Relaxed structures: P-3m1 HfS2(0001) on R-3m GeSb2Te4(0001)

4 cells of HfS2(0001) on 3 of GeSb2Te4(0001), with [2-1-10] along [10-10]; the film is strained by +1.6% and +1.6% in the plane and −1.0% along its normal. The learned potential PET-MAD placed the film on the substrate, for up to three pairs of terminations. DFT then relaxed up to 6 Å on each side of the interface, with the rest of the substrate held and the rest of the film rigid, and the same atoms of each slab alone.

The interface (6 Ge, 16 Hf, 32 S, 12 Sb and 24 Te atoms), relaxed in r2SCAN+rVV10:
90
Lattice="0 7.3783 0 -6.3898 -3.6891 0 0 0 61.44" pbc="T T F"
Te -6.388 -1.229 6.647
Te -2.128 -1.229 6.647
Te -4.258 2.46 6.647
Sb -6.384 1.232 8.346
Sb -2.124 1.232 8.346
Sb -4.254 4.921 8.346
Te -6.388 -3.687 10.356
Te -4.258 0.002 10.356
Te -2.129 3.691 10.356
Ge -2.13 -1.23 12.013
Ge -4.26 2.459 12.013
Ge 0 2.459 12.013
Te -4.26 -2.459 13.702
Te -2.13 1.23 13.702
Te 0 4.919 13.702
Sb -4.26 0 15.71
Sb 0 0 15.71
Sb -2.13 3.689 15.71
Te -2.13 -1.23 17.41
Te -4.26 2.459 17.41
Te 0 2.459 17.41
Te -4.26 -2.459 20.366
Te -2.13 1.23 20.366
Te 0 4.919 20.366
Sb -4.26 0 22.066
Sb 0 0 22.066
Sb -2.13 3.689 22.066
Te -2.13 -1.23 24.074
Te -4.26 2.459 24.074
Te 0 2.459 24.074
Ge -4.26 -2.459 25.763
Ge -2.13 1.23 25.763
Ge 0 4.919 25.763
Te -4.252 0.006 27.428
Te -2.14 3.696 27.426
Te -0.003 7.371 27.43
Sb -2.13 -1.227 29.446
Sb -4.267 2.464 29.445
Sb -0.002 2.466 29.433
Te -4.293 -2.445 31.129
Te -2.109 1.247 31.124
Te -0.002 4.905 31.138
S -6.353 -0.832 34.504
S -3.173 1.014 34.526
S -6.352 2.867 34.51
S -3.155 4.704 34.525
Hf -4.227 -0.829 35.937
Hf -1.03 1.017 35.929
Hf -4.226 2.862 35.934
Hf -1.027 4.704 35.929
S -5.294 -2.672 37.344
S -2.092 -0.828 37.338
S -5.294 1.017 37.344
S -2.091 2.861 37.339
S -6.354 -0.824 40.354
S -3.159 1.021 40.354
S -6.354 2.865 40.354
S -3.159 4.71 40.354
Hf -4.224 -0.823 41.762
Hf -1.029 1.022 41.762
Hf -4.224 2.866 41.762
Hf -1.029 4.711 41.762
S -5.291 -2.667 43.17
S -2.096 -0.822 43.17
S -5.291 1.022 43.17
S -2.096 2.867 43.17
S -6.354 -0.824 46.183
S -3.159 1.021 46.183
S -6.354 2.865 46.183
S -3.159 4.71 46.183
Hf -4.224 -0.823 47.591
Hf -1.029 1.022 47.591
Hf -4.224 2.866 47.591
Hf -1.029 4.711 47.591
S -5.291 -2.667 48.999
S -2.096 -0.822 48.999
S -5.291 1.022 48.999
S -2.096 2.867 48.999
S -6.354 -0.819 52.008
S -3.159 1.026 52.008
S -6.354 2.87 52.008
S -3.159 4.715 52.008
Hf -4.226 -0.823 53.415
Hf -1.031 1.021 53.415
Hf -4.226 2.866 53.415
Hf -1.031 4.71 53.415
S -5.289 -2.662 54.822
S -2.094 -0.818 54.822
S -5.289 1.027 54.822
S -2.094 2.871 54.822

The strained slab of P-3m1 HfS2(0001) alone (16 Hf and 32 S atoms), relaxed in r2SCAN+rVV10:
48
Lattice="0 7.3783 0 -6.3898 -3.6891 0 0 0 33.6" pbc="T T F"
S -6.354 -0.827 6.661
S -3.159 1.018 6.662
S -6.353 2.862 6.661
S -3.159 4.707 6.662
Hf -4.221 -0.832 8.07
Hf -1.028 1.016 8.068
Hf -4.221 2.859 8.071
Hf -1.024 4.706 8.068
S -5.289 -2.671 9.475
S -2.094 -0.826 9.475
S -5.289 1.018 9.476
S -2.094 2.863 9.476
S -6.352 -0.823 12.471
S -3.158 1.021 12.471
S -6.352 2.866 12.471
S -3.158 4.71 12.471
Hf -4.223 -0.822 13.88
Hf -1.028 1.022 13.88
Hf -4.223 2.867 13.88
Hf -1.028 4.712 13.88
S -5.29 -2.667 15.288
S -2.095 -0.822 15.288
S -5.29 1.023 15.288
S -2.095 2.867 15.288
S -6.352 -0.823 18.3
S -3.158 1.021 18.3
S -6.352 2.866 18.3
S -3.158 4.71 18.3
Hf -4.223 -0.822 19.709
Hf -1.028 1.022 19.709
Hf -4.223 2.867 19.709
Hf -1.028 4.712 19.709
S -5.29 -2.667 21.117
S -2.095 -0.822 21.117
S -5.29 1.023 21.117
S -2.095 2.867 21.117
S -6.353 -0.818 24.126
S -3.158 1.026 24.126
S -6.353 2.871 24.126
S -3.158 4.715 24.126
Hf -4.225 -0.823 25.532
Hf -1.03 1.022 25.532
Hf -4.225 2.866 25.532
Hf -1.03 4.711 25.532
S -5.288 -2.662 26.939
S -2.093 -0.817 26.939
S -5.288 1.027 26.939
S -2.093 2.872 26.939
